Relaxed surfaces of Ti3S (Cmcm)

Miller indices refer to the conventional cell with roughly a = 3.4 Å, b = 9.4 Å, c = 7.7 Å. A slab's termination, or an adsorbate's site, needn't be the most stable one. Unless it was free, the lattice is the bulk crystal's, which may come from another functional.

A (010) slab (8 S and 24 Ti atoms), relaxed in r2SCAN with the first 17 atoms held:
32
Lattice="6.6863 0 0 0 7.6877 0 0 0 24.0381" pbc="T T F"
S 0 1.922 6.281
S 1.687 5.766 6.537
S 4.999 5.766 6.537
Ti 0 4.124 7.123
Ti 0 7.407 7.123
Ti 3.343 4.102 7.234
Ti 3.343 7.429 7.234
Ti 1.653 1.922 8.151
Ti 5.033 1.922 8.151
Ti 1.672 5.766 9.099
Ti 5.015 5.766 9.099
Ti 0 0.347 9.883
Ti 3.343 0.347 9.883
Ti 0 3.497 9.883
Ti 3.343 3.497 9.883
S 1.672 1.922 10.769
S 5.015 1.922 10.769
S 0 5.766 11.01
S 3.343 5.766 11.021
Ti 1.666 4.209 11.971
Ti 5.02 4.209 11.971
Ti 1.666 7.322 11.971
Ti 5.02 7.322 11.971
Ti 0 1.922 12.775
Ti 3.343 1.922 12.766
Ti 0 5.766 13.625
Ti 3.343 5.766 13.692
Ti 1.772 0.33 14.616
Ti 4.914 0.33 14.616
Ti 1.772 3.514 14.616
Ti 4.914 3.514 14.616
S 0 1.922 15.331

A (010) slab (8 S and 24 Ti atoms), relaxed in r2SCAN with the first 17 atoms held:
32
Lattice="6.6863 0 0 0 7.6877 0 0 0 24.0381" pbc="T T F"
S 0 1.922 6.213
Ti 1.766 0.323 6.933
Ti 4.92 0.323 6.933
Ti 1.766 3.521 6.933
Ti 4.92 3.521 6.933
Ti 3.343 5.766 7.847
Ti 0 5.766 7.899
Ti 0 1.922 8.77
Ti 3.343 1.922 8.775
Ti 1.672 4.191 9.589
Ti 5.015 4.191 9.589
Ti 1.672 7.341 9.589
Ti 5.015 7.341 9.589
S 0 5.766 10.474
S 3.343 5.766 10.474
S 1.672 1.922 10.769
S 5.015 1.922 10.769
Ti 3.343 0.348 11.672
Ti 0 0.361 11.693
Ti 0 3.483 11.693
Ti 3.343 3.496 11.672
Ti 1.675 5.766 12.435
Ti 5.011 5.766 12.435
Ti 1.654 1.922 13.409
Ti 5.032 1.922 13.409
Ti 3.343 4.102 14.314
Ti 3.343 7.43 14.314
Ti 0 4.123 14.435
Ti 0 7.409 14.435
S 1.688 5.766 14.998
S 4.998 5.766 14.998
S 0 1.922 15.281

A (010) slab with H added as an adsorbate (1 H, 8 S and 24 Ti atoms), relaxed in r2SCAN with the first 17 atoms held:
33
Lattice="6.6863 0 0 0 7.6877 0 0 0 24.0381" pbc="T T F"
S 0 1.922 6.281
S 1.687 5.766 6.537
S 4.999 5.766 6.537
Ti 0 4.124 7.123
Ti 0 7.407 7.123
Ti 3.343 4.102 7.234
Ti 3.343 7.429 7.234
Ti 1.653 1.922 8.151
Ti 5.033 1.922 8.151
Ti 1.672 5.766 9.099
Ti 5.015 5.766 9.099
Ti 0 0.347 9.883
Ti 3.343 0.347 9.883
Ti 0 3.497 9.883
Ti 3.343 3.497 9.883
S 1.672 1.922 10.769
S 5.015 1.922 10.769
S 0 5.774 11.014
S 3.343 5.762 11.026
Ti 1.656 4.209 11.962
Ti 5.03 4.209 11.962
Ti 1.674 7.322 11.977
Ti 5.012 7.322 11.977
Ti 0 1.921 12.762
Ti 3.343 1.942 12.757
Ti 0 5.79 13.64
Ti 3.343 5.736 13.725
Ti 1.763 0.342 14.62
Ti 4.923 0.342 14.62
Ti 1.769 3.506 14.595
Ti 4.917 3.506 14.595
H 3.343 7.033 15.193
S 0 1.913 15.318

A (010) slab with H added as an adsorbate (1 H, 8 S and 24 Ti atoms), relaxed in r2SCAN with the first 17 atoms held:
33
Lattice="6.6863 0 0 0 7.6877 0 0 0 24.0381" pbc="T T F"
S 0 1.922 6.213
Ti 1.766 0.323 6.933
Ti 4.92 0.323 6.933
Ti 1.766 3.521 6.933
Ti 4.92 3.521 6.933
Ti 3.343 5.766 7.847
Ti 0 5.766 7.899
Ti 0 1.922 8.77
Ti 3.343 1.922 8.775
Ti 1.672 4.191 9.589
Ti 5.015 4.191 9.589
Ti 1.672 7.341 9.589
Ti 5.015 7.341 9.589
S 0 5.766 10.474
S 3.343 5.766 10.474
S 1.672 1.922 10.769
S 5.015 1.922 10.769
Ti 3.343 0.343 11.662
Ti 0 0.354 11.697
Ti 0 3.489 11.697
Ti 3.343 3.501 11.662
Ti 1.673 5.766 12.432
Ti 5.013 5.766 12.432
Ti 1.658 1.922 13.413
Ti 5.028 1.922 13.413
Ti 3.343 4.074 14.307
Ti 3.343 7.458 14.307
Ti 0 4.122 14.439
Ti 0 7.41 14.439
H 3.343 1.922 14.588
S 1.702 5.766 14.975
S 4.984 5.766 14.975
S 0 1.922 15.295

A (010) slab with H added as an adsorbate (1 H, 8 S and 24 Ti atoms), relaxed in r2SCAN with the first 17 atoms held:
33
Lattice="6.6863 0 0 0 7.6877 0 0 0 24.0381" pbc="T T F"
S 0 1.922 6.281
S 1.687 5.766 6.537
S 4.999 5.766 6.537
Ti 0 4.124 7.123
Ti 0 7.407 7.123
Ti 3.343 4.102 7.234
Ti 3.343 7.429 7.234
Ti 1.653 1.922 8.151
Ti 5.033 1.922 8.151
Ti 1.672 5.766 9.099
Ti 5.015 5.766 9.099
Ti 0 0.347 9.883
Ti 3.343 0.347 9.883
Ti 0 3.497 9.883
Ti 3.343 3.497 9.883
S 1.672 1.922 10.769
S 5.015 1.922 10.769
S 3.348 5.766 11.025
S 6.684 5.766 11.019
Ti 1.671 4.204 11.951
Ti 5.019 4.201 11.972
Ti 1.671 7.328 11.951
Ti 5.019 7.33 11.972
Ti 3.344 1.922 12.787
Ti 6.685 1.922 12.769
Ti 0.047 5.766 13.662
Ti 3.283 5.766 13.691
Ti 1.716 0.237 14.633
Ti 4.926 0.31 14.602
Ti 4.926 3.534 14.602
Ti 1.716 3.607 14.633
H 1.653 5.766 14.882
S 0.017 1.922 15.311

A (010) slab with N added as an adsorbate (1 N, 8 S and 24 Ti atoms), relaxed in r2SCAN with the first 17 atoms held:
33
Lattice="6.6863 0 0 0 7.6877 0 0 0 24.0381" pbc="T T F"
S 0 1.922 6.281
S 1.687 5.766 6.537
S 4.999 5.766 6.537
Ti 0 4.124 7.123
Ti 0 7.407 7.123
Ti 3.343 4.102 7.234
Ti 3.343 7.429 7.234
Ti 1.653 1.922 8.151
Ti 5.033 1.922 8.151
Ti 1.672 5.766 9.099
Ti 5.015 5.766 9.099
Ti 0 0.347 9.883
Ti 3.343 0.347 9.883
Ti 0 3.497 9.883
Ti 3.343 3.497 9.883
S 1.672 1.922 10.769
S 5.015 1.922 10.769
S 0 5.766 11.003
S 3.343 5.766 11.032
Ti 1.65 4.222 11.992
Ti 5.037 4.222 11.992
Ti 1.65 7.31 11.992
Ti 5.036 7.31 11.992
Ti 3.343 1.922 12.667
Ti 0 1.922 12.771
Ti 0 5.765 13.576
Ti 3.343 5.765 13.698
Ti 1.891 0.468 14.664
Ti 4.795 0.468 14.663
Ti 1.89 3.376 14.664
Ti 4.795 3.376 14.664
N 3.342 1.922 14.757
S 6.686 1.922 15.31

A (130) slab (8 S and 24 Ti atoms), relaxed in r2SCAN:
32
Lattice="6.8518 0 0 0 7.6877 0 0 0 22.8892" pbc="T T F"
S 1.329 5.766 7.339
Ti 6.127 4.342 7.8
Ti 6.127 7.19 7.8
S 6.824 1.922 7.909
Ti 3.77 5.766 7.965
Ti 2.013 0.449 8.23
Ti 2.013 3.395 8.23
Ti 4.366 1.922 8.505
S 5.781 5.766 9.66
Ti 1.456 5.766 9.901
Ti 3.954 4.206 10.142
Ti 3.954 7.325 10.142
Ti 6.744 0.464 10.299
Ti 6.744 3.38 10.299
Ti 2.35 1.922 10.802
S 4.876 1.922 10.916
S 3.445 5.766 11.974
Ti 5.972 5.766 12.087
Ti 1.577 4.307 12.591
Ti 1.577 7.224 12.591
Ti 4.368 0.362 12.747
Ti 4.368 3.482 12.747
Ti 0.014 1.922 12.988
S 2.54 1.922 13.229
Ti 3.955 5.766 14.384
Ti 6.308 4.293 14.659
Ti 6.308 7.239 14.659
Ti 4.552 1.922 14.924
S 1.497 5.766 14.98
Ti 2.194 0.498 15.089
Ti 2.194 3.346 15.089
S 0.14 1.922 15.55

A (130) slab with H added as an adsorbate (1 H, 8 S and 24 Ti atoms), relaxed in r2SCAN with the first 16 atoms held:
33
Lattice="6.8518 0 0 0 7.6877 0 0 0 22.8892" pbc="T T F"
S 1.329 5.766 6.089
Ti 6.127 4.342 6.55
Ti 6.127 7.19 6.55
S 6.824 1.922 6.659
Ti 3.77 5.766 6.715
Ti 2.013 0.449 6.98
Ti 2.013 3.395 6.98
Ti 4.366 1.922 7.255
S 5.781 5.766 8.41
Ti 1.456 5.766 8.651
Ti 3.954 4.206 8.892
Ti 3.954 7.325 8.892
Ti 6.744 0.464 9.049
Ti 6.744 3.38 9.049
Ti 2.35 1.922 9.552
S 4.876 1.922 9.666
S 3.447 5.766 10.725
Ti 5.975 5.766 10.836
Ti 1.583 4.293 11.331
Ti 1.583 7.239 11.331
Ti 4.358 0.367 11.5
Ti 4.358 3.477 11.5
Ti 0 1.922 11.704
S 2.519 1.922 11.983
Ti 3.951 5.766 13.13
Ti 6.304 4.291 13.413
Ti 6.304 7.241 13.413
Ti 4.532 1.922 13.67
S 1.486 5.766 13.676
Ti 2.173 0.476 13.865
Ti 2.173 3.368 13.865
S 0.08 1.922 14.279
H 2.976 1.922 14.858

A (130) slab with H added as an adsorbate (1 H, 8 S and 24 Ti atoms), relaxed in r2SCAN with the first 16 atoms held:
33
Lattice="6.8518 0 0 0 7.6877 0 0 0 22.8892" pbc="T T F"
S 1.329 5.766 6.089
Ti 6.127 4.342 6.55
Ti 6.127 7.19 6.55
S 6.824 1.922 6.659
Ti 3.77 5.766 6.715
Ti 2.013 0.449 6.98
Ti 2.013 3.395 6.98
Ti 4.366 1.922 7.255
S 5.781 5.766 8.41
Ti 1.456 5.766 8.651
Ti 3.954 4.206 8.892
Ti 3.954 7.325 8.892
Ti 6.744 0.464 9.049
Ti 6.744 3.38 9.049
Ti 2.35 1.922 9.552
S 4.876 1.922 9.666
S 3.443 5.766 10.722
Ti 5.982 5.766 10.835
Ti 1.57 4.304 11.333
Ti 1.57 7.227 11.333
Ti 4.367 0.361 11.502
Ti 4.367 3.483 11.502
Ti 6.828 1.922 11.705
S 2.521 1.922 11.975
Ti 3.883 5.766 13.133
Ti 6.272 4.264 13.488
Ti 6.272 7.267 13.488
Ti 4.536 1.922 13.681
S 1.455 5.766 13.659
Ti 2.156 0.499 13.835
Ti 2.156 3.345 13.835
S 0.116 1.922 14.286
H 5.378 5.766 14.326

A (130) slab with N added as an adsorbate (1 N, 8 S and 24 Ti atoms), relaxed in r2SCAN with the first 16 atoms held:
33
Lattice="6.8518 0 0 0 7.6877 0 0 0 22.8892" pbc="T T F"
S 1.329 5.766 6.089
Ti 6.127 4.342 6.55
Ti 6.127 7.19 6.55
S 6.824 1.922 6.659
Ti 3.77 5.766 6.715
Ti 2.013 0.449 6.98
Ti 2.013 3.395 6.98
Ti 4.366 1.922 7.255
S 5.781 5.766 8.41
Ti 1.456 5.766 8.651
Ti 3.954 4.206 8.892
Ti 3.954 7.325 8.892
Ti 6.744 0.464 9.049
Ti 6.744 3.38 9.049
Ti 2.35 1.922 9.552
S 4.876 1.922 9.666
S 3.454 5.779 10.731
Ti 5.972 5.777 10.839
Ti 1.597 4.298 11.303
Ti 1.575 7.229 11.335
Ti 4.346 0.394 11.54
Ti 4.367 3.464 11.498
Ti 0.001 1.921 11.705
S 2.491 1.951 11.951
Ti 3.936 5.789 13.154
Ti 6.38 4.369 13.336
Ti 6.262 7.304 13.479
N 4.306 0.016 13.711
S 1.495 5.818 13.73
Ti 2.293 0.493 13.814
Ti 4.628 2.006 13.772
Ti 2.207 3.374 13.817
S 0.201 1.96 14.31

A (112) slab (10 S and 30 Ti atoms), relaxed in r2SCAN:
40
Lattice="4.9593 0 0 2.2537 9.9362 0 0 0 25.5818" pbc="T T F"
S 4.107 9.923 7.319
Ti 3.152 2.027 7.395
Ti 4.288 7.496 7.797
Ti 4.436 4.568 8.028
Ti 1.777 6.429 8.055
Ti 6.572 9.297 8.147
S 2.016 3.984 8.357
Ti 0.603 1.927 8.481
S 2.896 7.891 9.789
Ti 4.301 9.911 9.79
Ti 3.309 2.55 10.2
Ti 3.148 5.494 10.246
Ti 5.617 4.363 10.482
Ti 5.433 7.29 10.465
S 0.918 1.986 10.925
Ti 6.75 9.894 10.921
S 1.763 5.908 12.22
Ti 3.169 7.931 12.234
Ti 2.218 0.581 12.642
Ti 2.043 3.503 12.678
Ti 4.495 2.411 12.904
Ti 4.32 5.332 12.94
Ti 5.623 7.918 13.348
S 4.775 0.006 13.361
S 5.62 3.927 14.657
Ti 2.042 5.956 14.66
Ti 0.921 1.55 15.1
Ti 3.358 8.56 15.116
Ti 3.39 0.42 15.336
Ti 3.229 3.363 15.382
Ti 4.491 5.939 15.791
S 5.896 7.959 15.793
Ti 0.976 3.987 17.101
S 4.522 1.93 17.225
Ti 2.22 6.552 17.435
Ti 7.015 9.421 17.527
Ti 2.102 1.345 17.554
Ti 4.504 8.354 17.785
Ti 3.386 3.886 18.186
S 4.684 5.927 18.262

A (130) slab (10 S and 30 Ti atoms), relaxed in r2SCAN:
40
Lattice="6.8518 0 0 0 7.6877 0 0 0 25.1674" pbc="T T F"
S 1.326 5.766 7.34
Ti 6.128 4.35 7.817
Ti 6.128 7.181 7.817
S 6.829 1.922 7.933
Ti 3.775 5.766 7.966
Ti 2.02 0.447 8.254
Ti 2.02 3.397 8.254
Ti 4.376 1.922 8.526
S 5.811 5.766 9.707
Ti 1.487 5.766 9.89
Ti 3.994 4.197 10.148
Ti 3.994 7.335 10.148
Ti 6.706 0.455 10.296
Ti 6.706 3.388 10.296
Ti 2.376 1.922 10.763
S 4.87 1.922 10.959
S 3.427 5.766 11.93
Ti 5.994 5.766 12.215
Ti 1.573 4.21 12.392
Ti 1.573 7.322 12.392
Ti 4.302 0.366 12.775
Ti 4.302 3.478 12.775
Ti 6.732 1.922 12.952
S 2.447 1.922 13.238
S 1.005 5.766 14.209
Ti 3.498 5.766 14.405
Ti 6.02 4.299 14.871
Ti 6.02 7.232 14.871
Ti 1.881 0.353 15.019
Ti 1.881 3.491 15.019
Ti 4.388 1.922 15.277
S 0.064 1.922 15.46
Ti 1.499 5.766 16.641
Ti 3.854 4.291 16.914
Ti 3.854 7.241 16.914
Ti 2.1 1.922 17.201
S 5.898 5.766 17.234
Ti 6.598 0.507 17.351
Ti 6.598 3.337 17.351
S 4.548 1.922 17.828

A (023) slab (10 S and 30 Ti atoms), relaxed in r2SCAN:
40
Lattice="3.3432 0 0 1.6716 15.9782 0 0 0 24.9509" pbc="T T F"
S 1.672 15.214 7.402
Ti 3.343 10.786 7.678
Ti 3.343 3.146 7.781
Ti 3.343 7.89 7.875
Ti 1.672 5.322 8.195
Ti 3.343 13.563 8.193
Ti 1.672 0.843 8.45
S 1.672 9.492 8.78
S 1.672 3.237 9.555
Ti 1.672 11.79 9.846
Ti 1.672 15.018 9.903
Ti 1.672 7.301 10.018
Ti 3.343 1.747 10.535
Ti 3.343 4.932 10.463
Ti 3.343 9.476 10.52
S 3.343 13.483 10.814
S 3.343 7.31 11.869
Ti 1.672 3.211 12.137
Ti 3.343 15.927 12.085
Ti 3.343 11.412 12.318
Ti 1.672 13.541 12.633
Ti 1.672 5.764 12.814
Ti 1.672 9.026 12.866
S 3.343 1.665 13.082
S 1.672 11.47 14.137
Ti 3.343 7.228 14.416
Ti 1.672 15.477 14.431
Ti 3.343 4.043 14.488
Ti 1.672 1.674 14.933
Ti 3.343 9.935 15.048
Ti 3.343 13.163 15.105
S 1.672 5.737 15.396
S 3.343 15.461 16.171
Ti 1.672 8.132 16.501
Ti 1.672 3.653 16.756
Ti 1.672 11.39 16.758
Ti 3.343 1.085 17.076
Ti 3.343 5.829 17.17
Ti 1.672 14.167 17.273
S 3.343 9.739 17.549

A (131) slab (10 S and 30 Ti atoms), relaxed in r2SCAN:
40
Lattice="6.8518 0 0 2.4468 8.0181 0 0 0 25.0664" pbc="T T F"
Ti 4.701 7.737 7.449
S 7.154 1.162 8.105
Ti 6.328 3.565 8.094
S 1.54 4.998 8.054
Ti 4.527 1.09 8.16
Ti 2.281 2.622 8.187
Ti 3.996 5.044 8.596
Ti 6.483 6.411 8.922
Ti 2.241 7.083 9.378
Ti 2.272 0.433 10.129
Ti 4.06 2.815 10.3
S 5.895 4.441 10.29
Ti 6.666 2.024 10.398
S 4.847 0.358 10.452
Ti 1.59 4.346 10.516
Ti 4.04 5.781 11.181
Ti 6.719 6.365 11.693
Ti 9.146 7.829 12.325
Ti 1.625 2.14 12.444
S 3.457 3.777 12.475
Ti 4.25 1.347 12.622
S 4.864 7.728 12.592
Ti 6.027 3.676 12.742
Ti 1.603 5.141 13.373
Ti 4.282 5.724 13.885
S 1.028 3.129 14.615
Ti 6.732 7.159 14.55
Ti 6.061 1.463 14.668
Ti 1.814 0.672 14.767
S 2.427 7.064 14.777
Ti 3.603 3.054 14.937
Ti 6.081 4.422 15.689
Ti 1.839 5.095 16.144
Ti 4.326 6.461 16.47
Ti 3.594 0.865 16.88
Ti 1.347 2.397 16.906
S 5.572 2.325 16.961
S 6.781 6.507 17.013
Ti 8.846 7.94 16.973
Ti 3.621 3.769 17.617

A (132) slab (12 S and 36 Ti atoms), relaxed in r2SCAN:
48
Lattice="6.8518 0 0 -1.9583 8.9364 0 0 0 25.8078" pbc="T T F"
Ti 0.417 1.385 7.615
S 2.92 1.466 7.57
Ti 4.391 7.632 7.816
Ti 4.784 2.93 7.953
Ti 1.941 3.809 8.055
S 3.973 5.217 8.28
Ti 0.272 8.028 8.277
Ti -0.426 5.163 8.853
Ti 4.754 0.332 9.316
Ti 2.094 6.401 9.526
S 0.452 0.107 9.621
Ti 2.262 1.739 9.933
Ti -0.344 2.552 9.995
Ti 4.705 6.813 10.3
S 1.477 4.157 10.383
Ti 4.009 3.975 10.552
Ti 0.34 8.071 11.222
S 2.886 7.93 11.508
Ti -0.359 5.232 11.604
Ti 6.687 0.584 11.914
Ti 4.059 1.379 11.954
Ti 2.305 5.659 12.247
S 5.888 2.971 12.345
Ti 1.615 2.826 12.562
Ti 4.749 6.917 13.246
S 0.475 6.772 13.463
Ti 4.058 4.083 13.561
Ti 1.634 0.222 13.894
Ti 2.304 8.364 13.854
Ti -0.129 4.51 14.204
S 3.478 1.812 14.3
Ti 6.023 1.671 14.585
Ti 2.355 5.768 15.256
S 4.886 5.585 15.425
Ti 1.658 2.929 15.508
Ti -0.145 7.191 15.813
Ti 4.101 8.003 15.875
S 1.017 0.699 16.187
Ti 4.27 3.341 16.281
Ti 3.567 0.474 16.492
Ti -0.063 4.579 16.955
Ti 6.091 1.715 17.531
S 2.39 4.525 17.528
Ti 4.422 5.933 17.753
Ti 1.58 6.813 17.855
Ti 1.973 2.11 17.992
S 3.443 8.277 18.238
Ti -0.906 8.357 18.193

A (113) slab (12 S and 36 Ti atoms), relaxed in r2SCAN:
48
Lattice="4.9593 0 0 -1.5787 12.1763 0 0 0 25.8498" pbc="T T F"
Ti 3.234 1.263 7.675
Ti 2.803 10.719 7.679
S 0.811 0.623 7.863
Ti 0.581 3.069 8.018
Ti 3.129 4.152 7.96
S 3.03 6.641 7.956
Ti -0.611 8.688 8.396
Ti 0.502 5.855 8.642
Ti 0.557 11.082 9.32
Ti 1.812 8.389 9.41
Ti 4.439 0.56 9.992
Ti 1.974 1.751 9.973
S 1.749 4.174 9.988
S 3.194 10.326 9.983
Ti 3.177 6.139 10.369
Ti 4.275 3.453 10.538
Ti -0.468 8.595 11.247
Ti 0.679 5.932 11.459
S 2.062 7.912 11.856
S 0.614 1.748 11.99
Ti 1.773 10.345 11.97
Ti -0.672 11.474 11.959
Ti 2.032 3.727 12.382
Ti 3.174 1.043 12.581
Ti 3.364 6.195 13.269
Ti -0.453 3.512 13.468
S 0.965 5.491 13.86
Ti 0.672 7.941 13.89
Ti 3.186 9.069 13.88
S 2.898 11.503 13.993
Ti 0.9 1.306 14.39
Ti 0.468 10.82 14.603
Ti 2.263 3.786 15.312
Ti 3.361 1.1 15.481
S -0.17 3.064 15.862
Ti -0.395 5.488 15.877
Ti 2.099 6.678 15.858
S 1.766 9.089 15.867
Ti 3.148 11.026 16.44
Ti -0.557 8.333 16.53
Ti 1.077 1.383 17.208
Ti 0.611 10.727 17.454
Ti 0.997 4.17 17.832
S 3.508 0.597 17.894
Ti 3.409 3.086 17.89
S 0.768 6.616 17.986
Ti 3.304 5.975 18.175
Ti 2.156 8.695 18.17

A (010) slab (12 S and 36 Ti atoms), relaxed in r2SCAN with the first 20 atoms held:
48
Lattice="6.6863 0 0 0 7.6877 0 0 0 28.7072" pbc="T T F"
S 1.672 1.922 12.019
S 5.015 1.922 12.019
S 0 5.766 12.314
S 3.343 5.766 12.314
Ti 1.672 4.191 13.199
Ti 5.015 4.191 13.199
Ti 1.672 7.341 13.199
Ti 5.015 7.341 13.199
Ti 0 1.922 13.984
Ti 3.343 1.922 13.984
Ti 0 5.766 15.018
Ti 3.343 5.766 15.018
Ti 1.672 0.347 15.803
Ti 5.015 0.347 15.803
Ti 1.672 3.497 15.803
Ti 5.015 3.497 15.803
S 0 1.922 16.688
S 3.343 1.922 16.688
S 1.672 5.766 16.983
S 5.015 5.766 16.983
S 0 1.922 7.525
S 1.686 5.766 7.775
S 5.002 5.766 7.773
Ti 0 4.132 8.357
Ti 0 7.4 8.357
Ti 3.344 4.116 8.484
Ti 3.344 7.415 8.484
Ti 1.653 1.922 9.391
Ti 5.035 1.922 9.391
Ti 1.681 5.766 10.339
Ti 5.006 5.766 10.337
Ti 3.343 0.344 11.123
Ti 0 0.362 11.107
Ti 0 3.482 11.107
Ti 3.343 3.5 11.123
Ti 0.002 4.202 17.896
Ti 3.342 4.202 17.898
Ti 0.002 7.33 17.896
Ti 3.342 7.33 17.898
Ti 1.672 1.922 18.709
Ti 5.014 1.922 18.687
Ti 1.67 5.766 19.569
Ti 5.017 5.766 19.634
Ti 3.444 0.338 20.542
Ti 6.587 0.338 20.542
Ti 3.444 3.506 20.542
Ti 6.587 3.506 20.542
S 1.672 1.922 21.268

A (021) slab (6 S and 18 Ti atoms), relaxed in r2SCAN:
24
Lattice="3.3432 0 0 1.6716 8.9945 0 0 0 25.5605" pbc="T T F"
Ti 1.672 8.568 7.599
Ti 3.343 6.246 7.82
S 1.672 4.439 7.917
Ti 1.672 1.855 8.104
Ti 3.343 3.558 9.461
S 3.343 1.064 9.699
Ti 3.343 8.26 9.733
Ti 1.672 5.894 10.167
Ti 1.672 2.063 11.343
S 3.343 6.896 11.898
Ti 1.672 8.71 11.859
Ti 3.343 4.364 12.068
Ti 1.672 6.031 13.492
Ti 3.343 1.686 13.701
S 1.672 3.499 13.663
Ti 3.343 8.333 14.218
Ti 3.343 4.502 15.393
Ti 1.672 2.135 15.827
S 3.343 0.337 15.862
Ti 1.672 6.837 16.099
Ti 3.343 8.541 17.456
S 3.343 5.957 17.644
Ti 1.672 4.15 17.741
Ti 3.343 1.827 17.962

A (011) slab (8 S and 24 Ti atoms), relaxed in r2SCAN:
32
Lattice="3.3432 0 0 0 12.0955 0 0 0 26.7577" pbc="T T F"
S 0 10.104 7.487
Ti 1.672 8.348 8.076
Ti 0 1.841 8.499
Ti 1.672 11.546 8.751
Ti 1.672 3.915 9.248
Ti 0 6.418 9.394
Ti 0 9.522 9.924
S 1.672 1.617 10.261
S 1.672 7.864 10.529
Ti 0 12.07 10.979
Ti 0 3.125 11.446
Ti 1.672 5.504 11.477
Ti 1.672 9.992 12.239
Ti 0 7.569 12.293
Ti 1.672 1.134 12.814
S 0 5.198 13.284
S 0 11.544 13.474
Ti 1.672 3.513 13.943
Ti 1.672 6.75 14.518
Ti 0 9.173 14.465
Ti 0 1.521 15.311
Ti 1.672 11.238 15.281
Ti 0 4.672 15.778
S 1.672 8.878 16.229
S 1.672 3.03 16.496
Ti 0 7.22 16.834
Ti 0 10.324 17.364
Ti 1.672 0.732 17.51
Ti 1.672 5.196 18.006
Ti 0 2.805 18.259
Ti 1.672 8.394 18.682
S 0 6.638 19.271

A (223) slab (16 S and 48 Ti atoms), relaxed in r2SCAN with the first 24 atoms held:
64
Lattice="4.9593 0 0 -1.5787 18.0434 0 0 0 25.5055" pbc="T T F"
S 3.186 12.726 11.188
Ti 3.171 6.253 11.373
Ti 0.487 8.097 11.379
Ti 1.789 10.716 11.45
Ti 2.044 0.739 11.681
Ti 3.346 3.357 11.752
Ti 0.662 5.202 11.758
S -0.932 16.773 11.943
S 0.932 2.88 12.529
Ti -0.662 14.451 12.714
Ti 1.614 16.296 12.72
Ti 4.494 0.871 12.791
Ti 3.171 8.937 13.022
Ti -0.487 11.555 13.093
Ti 1.789 13.4 13.099
S 1.773 6.927 13.284
S 2.059 11.078 13.87
Ti 2.044 4.605 14.055
Ti 4.319 6.45 14.061
Ti 0.662 9.069 14.132
Ti 2.219 1.71 14.434
Ti 4.494 3.555 14.44
Ti -0.662 17.135 14.363
S 2.9 15.125 14.625
Ti 1.614 17.822 7.377
Ti 0.356 1.497 7.626
Ti 0.469 12.297 7.693
Ti -0.897 16.762 7.728
S -0.822 10.25 7.89
Ti 1.768 14.937 7.976
S -0.654 14.375 8.375
Ti -0.659 7.899 8.698
Ti 1.629 9.749 8.786
Ti 2.878 12.345 8.767
Ti 3.089 2.344 8.965
Ti 1.776 6.893 9.094
S 1.738 0.374 9.293
Ti 4.471 4.972 9.255
S 2.053 4.522 9.734
Ti 0.445 16.109 10.045
Ti 2.714 17.893 10.026
Ti 0.612 2.51 10.138
Ti -0.654 10.583 10.338
Ti 0.617 13.191 10.387
Ti 2.93 15.015 10.411
S 2.909 8.573 10.606
S 4.749 1.235 15.203
Ti 3.225 12.793 15.426
Ti 0.498 14.649 15.362
Ti 1.771 17.287 15.436
Ti 2.099 7.316 15.696
Ti 3.355 9.919 15.677
Ti 0.737 11.773 15.842
S 0.681 5.292 16.11
Ti 3.215 4.762 16.517
S 0.851 9.407 16.575
Ti 0.913 2.898 16.724
Ti -0.444 7.373 16.772
Ti 1.045 0.042 17.021
Ti 3.137 15.516 16.997
Ti 3.348 1.873 17.121
S 1.794 13.465 17.302
S 1.859 17.556 17.909
Ti 0.637 15.459 17.958

A (001) slab (4 S and 12 Ti atoms), relaxed in r2SCAN with the first 5 atoms held:
16
Lattice="3.3432 0 0 1.6716 4.6691 0 0 0 28.5004" pbc="T T F"
Ti 1.672 1.302 12.769
Ti 3.343 3.368 13.463
Ti 3.343 0.517 15.038
S 1.672 2.482 15.038
Ti 3.343 3.368 16.613
S 1.672 2.433 7.314
Ti 3.343 0.532 7.614
Ti 3.343 3.328 8.9
Ti 1.672 1.29 9.645
S 3.343 2.202 11.205
Ti 1.672 4.147 11.158
Ti 1.672 1.31 17.312
S 3.343 2.192 18.876
Ti 1.672 4.134 18.921
Ti 1.672 1.295 20.439
Ti 3.343 3.368 21.094

A (133) slab (14 S and 42 Ti atoms), relaxed in r2SCAN with the first 22 atoms held:
56
Lattice="6.8518 0 0 0.4885 10.2864 0 0 0 26.2279" pbc="T T F"
Ti 2.11 9.001 10.937
Ti 4.069 2.583 11.328
S 3.449 0.218 11.617
Ti 4.757 5.417 11.555
Ti 6.011 0.02 11.84
S 0.468 5.218 11.778
Ti 6.7 2.854 12.068
Ti 2.295 6.721 12.458
Ti 6.515 7.488 12.64
Ti 1.622 1.069 13.03
Ti 2.311 3.903 13.257
S 1.49 8.991 13.32
S 4.873 3.705 13.481
Ti 4.053 8.792 13.543
Ti 4.253 1.34 13.77
Ti 6.7 5.208 14.16
Ti 4.069 5.974 14.343
Ti 6.515 9.842 14.733
Ti 6.716 2.39 14.96
S 5.895 7.477 15.022
S 2.426 2.191 15.183
Ti 1.606 7.279 15.246
Ti 2.117 0.933 7.482
Ti 6.297 1.935 7.636
Ti 1.972 5.636 8.085
S 1.499 3.206 8.153
Ti 2.948 8.38 8.341
S 5.482 8.246 8.412
Ti 4.686 5.881 8.62
Ti 3.95 3.032 8.655
Ti 7.283 9.826 8.909
Ti 4.061 0.237 9.171
Ti 6.49 4.114 9.568
Ti 0.384 6.946 9.879
S 5.892 1.722 9.955
Ti 1.561 1.543 10.124
S 2.926 6.703 10.116
Ti 2.275 4.377 10.377
Ti 4.744 8.219 10.768
Ti 2.265 10.159 15.482
Ti 4.255 3.678 15.881
Ti 1.643 4.469 16.046
Ti 4.074 8.278 16.387
Ti 4.258 0.807 16.663
S 3.449 5.992 16.671
Ti 6.01 5.753 16.922
S 6.833 0.69 17.054
Ti 6.684 8.571 17.223
Ti 1.895 2.191 17.517
Ti 6.007 2.94 17.702
Ti 1.665 6.782 18.15
Ti 2.411 9.582 18.106
S 0.957 4.374 18.427
Ti 3.482 4.395 18.432
S 4.769 9.415 18.55
Ti 4.398 7.027 18.71
